Relaxed structures: Pnnm FeSe2(101) on Pm-3m BaSnO3(110)

2 cells of FeSe2(101) on 3 of BaSnO3(110), with [010] along [1-10]; the film is strained by +3.8% and +1.5% in the plane and −1.0% along its normal. The learned potential PET-MAD placed the film on the substrate, for up to three pairs of terminations. DFT then relaxed up to 6 Å on each side of the interface, with the rest of the substrate held and the rest of the film rigid, and the same atoms of each slab alone.

The interface (21 Ba, 32 Fe, 63 O, 64 Se and 21 Sn atoms), relaxed in r2SCAN+rVV10:
201
Lattice="0 5.8312 0 -12.3698 0 0 0 0 56" pbc="T T F"
O -10.307 4.471 6.917
O -6.184 4.471 6.917
O -2.061 4.471 6.917
Ba -8.245 5.684 7.925
Ba -4.122 5.684 7.925
Ba 0.001 5.684 7.925
O -8.245 2.621 8.069
O -4.122 2.621 8.069
O 0.001 2.621 8.069
Sn -10.307 2.974 8.166
Sn -6.183 2.974 8.166
Sn -2.06 2.974 8.166
O -10.308 1.304 9.365
O -6.185 1.304 9.365
O -2.061 1.304 9.365
O -10.312 4.23 9.737
O -6.188 4.23 9.737
O -2.065 4.23 9.737
O -8.247 0.017 10.996
O -4.124 0.017 10.996
O -0.001 0.017 10.996
Ba -8.249 2.889 11.047
Ba -4.126 2.889 11.047
Ba -0.003 2.889 11.047
Sn -10.309 5.826 11
Sn -6.185 5.826 11
Sn -2.062 5.826 11
O -10.308 1.458 12.469
O -6.185 1.458 12.469
O -2.062 1.458 12.469
O -10.308 4.373 12.469
O -6.185 4.373 12.469
O -2.062 4.373 12.469
Ba -8.246 0 13.927
Ba -4.123 0 13.927
Ba 0 0 13.927
Sn -10.308 2.916 13.927
O -8.246 2.916 13.927
Sn -6.185 2.916 13.927
O -4.123 2.916 13.927
Sn -2.062 2.916 13.927
O 0 2.916 13.927
O -10.308 1.458 15.385
O -6.185 1.458 15.385
O -2.062 1.458 15.385
O -10.308 4.373 15.385
O -6.185 4.373 15.385
O -2.062 4.373 15.385
Sn -10.308 0 16.843
O -8.246 0 16.843
Sn -6.185 0 16.843
O -4.123 0 16.843
Sn -2.062 0 16.843
O 0 0 16.843
Ba -8.246 2.916 16.843
Ba -4.123 2.916 16.843
Ba 0 2.916 16.843
O -10.308 1.458 18.3
O -6.185 1.458 18.3
O -2.062 1.458 18.3
O -10.308 4.373 18.3
O -6.185 4.373 18.3
O -2.062 4.373 18.3
Ba -8.246 0 19.758
Ba -4.123 0 19.758
Ba 0 0 19.758
Sn -10.308 2.916 19.758
O -8.246 2.916 19.758
Sn -6.185 2.916 19.758
O -4.123 2.916 19.758
Sn -2.062 2.916 19.758
O 0 2.916 19.758
O -10.308 1.458 21.216
O -6.185 1.458 21.216
O -2.062 1.458 21.216
O -10.308 4.373 21.216
O -6.185 4.373 21.216
O -2.062 4.373 21.216
Ba -8.238 2.909 22.641
Sn -10.312 0.006 22.675
Sn -2.054 0.008 22.682
O -12.366 0.066 22.689
Ba -4.122 2.907 22.651
Ba -0.005 2.91 22.675
O -8.255 5.796 22.676
Sn -6.178 5.814 22.663
O -4.106 5.819 22.674
O -6.206 1.5 23.978
O -10.411 4.336 24.042
O -1.971 4.344 24.073
O -6.133 4.428 24.225
O -10.274 1.377 24.294
O -2.055 1.372 24.284
O -4.133 2.813 25.396
O -8.195 2.997 25.386
O -12.367 2.783 25.523
Sn -6.176 2.772 25.541
Ba -8.209 5.799 25.549
Sn -10.26 3.019 25.567
Sn -2.101 3.003 25.589
Ba -4.168 5.819 25.579
Ba -0.009 5.786 25.647
O -6.248 1.109 26.766
O -10.105 4.607 26.83
O -2.388 4.555 26.892
Se -8.992 2.096 28.131
Se -5.681 3.578 28.135
Se -2.468 2.079 28.31
Se -11.977 3.43 28.43
Fe -6.539 1.432 28.665
Fe -3.297 4.232 28.716
Fe -9.798 4.186 28.757
Fe -0.396 1.382 29.059
Se -7.435 5.058 29.204
Se -10.542 0.559 29.336
Se -4.298 0.586 29.253
Se -1.214 5.025 29.457
Se -6.622 2.107 30.931
Se -9.693 3.519 30.991
Se -3.54 3.533 30.979
Se -0.44 2.126 31.147
Fe -7.483 4.272 31.55
Fe -10.593 1.365 31.608
Fe -4.389 1.359 31.558
Fe -1.316 4.28 31.656
Se -8.329 0.603 32.155
Se -2.182 0.593 32.212
Se -11.424 5.03 32.193
Se -5.257 5.033 32.151
Se -10.609 2.115 33.836
Se -4.424 2.115 33.836
Se -7.52 3.517 33.832
Se -1.335 3.517 33.832
Fe -8.37 1.357 34.423
Fe -2.185 1.357 34.423
Fe -11.467 4.273 34.421
Fe -5.283 4.273 34.421
Se -12.318 0.598 35.01
Se -6.133 0.598 35.01
Se -9.226 5.027 35.008
Se -3.041 5.027 35.008
Se -8.388 2.115 36.667
Se -2.203 2.115 36.667
Se -11.483 3.517 36.663
Se -5.298 3.517 36.663
Fe -12.333 1.357 37.254
Fe -6.148 1.357 37.254
Fe -9.246 4.273 37.252
Fe -3.061 4.273 37.252
Se -10.097 0.598 37.841
Se -3.912 0.598 37.841
Se -7.005 5.027 37.839
Se -0.82 5.027 37.839
Se -12.351 2.115 39.498
Se -6.166 2.115 39.498
Se -9.262 3.517 39.495
Se -3.077 3.517 39.495
Fe -10.111 1.357 40.085
Fe -3.926 1.357 40.085
Fe -7.024 4.273 40.084
Fe -0.839 4.273 40.084
Se -7.875 0.598 40.673
Se -1.69 0.598 40.673
Se -10.968 5.027 40.67
Se -4.783 5.027 40.67
Se -10.129 2.115 42.33
Se -3.944 2.115 42.33
Se -7.04 3.517 42.326
Se -0.855 3.517 42.326
Fe -7.89 1.357 42.917
Fe -1.705 1.357 42.917
Fe -10.987 4.273 42.915
Fe -4.803 4.273 42.915
Se -11.838 0.598 43.504
Se -5.653 0.598 43.504
Se -8.746 5.027 43.502
Se -2.561 5.027 43.502
Se -7.914 2.122 45.155
Se -1.729 2.122 45.155
Se -11.005 3.503 45.153
Se -4.82 3.503 45.153
Fe -11.863 1.358 45.746
Fe -5.678 1.358 45.746
Fe -8.772 4.267 45.746
Fe -2.587 4.267 45.746
Se -9.653 0.585 46.273
Se -3.468 0.585 46.273
Se -6.558 5.039 46.274
Se -0.373 5.039 46.274
Se -12.013 2.129 48.053
Se -5.828 2.129 48.053
Se -8.919 3.493 48.05
Se -2.734 3.493 48.05
Fe -9.726 1.259 48.399
Fe -3.541 1.259 48.399
Fe -6.635 4.364 48.401
Fe -0.45 4.364 48.401
Se -7.545 0.577 49.086
Se -1.36 0.577 49.086
Se -10.635 5.044 49.085
Se -4.45 5.044 49.085

The strained slab of Pnnm FeSe2(101) alone (32 Fe and 64 Se atoms), relaxed in r2SCAN+rVV10:
96
Lattice="0 5.8312 0 -12.3698 0 0 0 0 34.56" pbc="T T F"
Se -8.641 2.134 6.865
Se -2.456 2.134 6.865
Se -11.733 3.462 6.865
Se -5.548 3.462 6.865
Fe -6.504 1.43 7.544
Fe -0.32 1.43 7.544
Fe -9.597 4.166 7.543
Fe -3.412 4.166 7.543
Se -10.407 0.562 7.888
Se -4.222 0.562 7.888
Se -7.315 5.035 7.887
Se -1.13 5.035 7.887
Se -6.552 2.115 9.66
Se -0.367 2.115 9.66
Se -9.645 3.482 9.66
Se -3.46 3.482 9.66
Fe -10.543 1.343 10.21
Fe -4.359 1.343 10.21
Fe -7.452 4.254 10.209
Fe -1.267 4.254 10.209
Se -8.302 0.575 10.793
Se -2.117 0.575 10.793
Se -11.395 5.022 10.793
Se -5.21 5.022 10.793
Se -10.565 2.097 12.449
Se -4.38 2.097 12.449
Se -7.476 3.5 12.445
Se -1.291 3.5 12.445
Fe -8.325 1.339 13.036
Fe -2.14 1.339 13.036
Fe -11.423 4.255 13.034
Fe -5.238 4.255 13.034
Se -12.274 0.581 13.623
Se -6.089 0.581 13.623
Se -9.182 5.009 13.621
Se -2.997 5.009 13.621
Se -8.343 2.097 15.28
Se -2.158 2.097 15.28
Se -11.439 3.5 15.276
Se -5.254 3.5 15.276
Fe -12.289 1.339 15.867
Fe -6.104 1.339 15.867
Fe -9.202 4.255 15.866
Fe -3.017 4.255 15.866
Se -10.052 0.581 16.455
Se -3.867 0.581 16.455
Se -6.96 5.009 16.452
Se -0.776 5.009 16.452
Se -12.307 2.097 18.112
Se -6.122 2.097 18.112
Se -9.217 3.5 18.108
Se -3.033 3.5 18.108
Fe -10.067 1.339 18.699
Fe -3.882 1.339 18.699
Fe -6.98 4.255 18.697
Fe -0.795 4.255 18.697
Se -7.83 0.581 19.286
Se -1.646 0.581 19.286
Se -10.924 5.009 19.284
Se -4.739 5.009 19.284
Se -10.085 2.097 20.943
Se -3.9 2.097 20.943
Se -6.996 3.5 20.939
Se -0.811 3.5 20.939
Fe -7.845 1.339 21.53
Fe -1.66 1.339 21.53
Fe -10.943 4.255 21.528
Fe -4.758 4.255 21.528
Se -11.794 0.581 22.117
Se -5.609 0.581 22.117
Se -8.702 5.009 22.115
Se -2.517 5.009 22.115
Se -7.869 2.105 23.768
Se -1.684 2.105 23.768
Se -10.961 3.486 23.766
Se -4.776 3.486 23.766
Fe -11.818 1.341 24.359
Fe -5.633 1.341 24.359
Fe -8.728 4.25 24.359
Fe -2.543 4.25 24.359
Se -9.609 0.567 24.886
Se -3.424 0.567 24.886
Se -6.514 5.022 24.887
Se -0.329 5.022 24.887
Se -11.968 2.111 26.667
Se -5.783 2.111 26.667
Se -8.875 3.475 26.664
Se -2.69 3.475 26.664
Fe -9.681 1.242 27.013
Fe -3.496 1.242 27.013
Fe -6.591 4.347 27.015
Fe -0.406 4.347 27.015
Se -7.501 0.559 27.699
Se -1.316 0.559 27.699
Se -10.591 5.026 27.698
Se -4.406 5.026 27.698
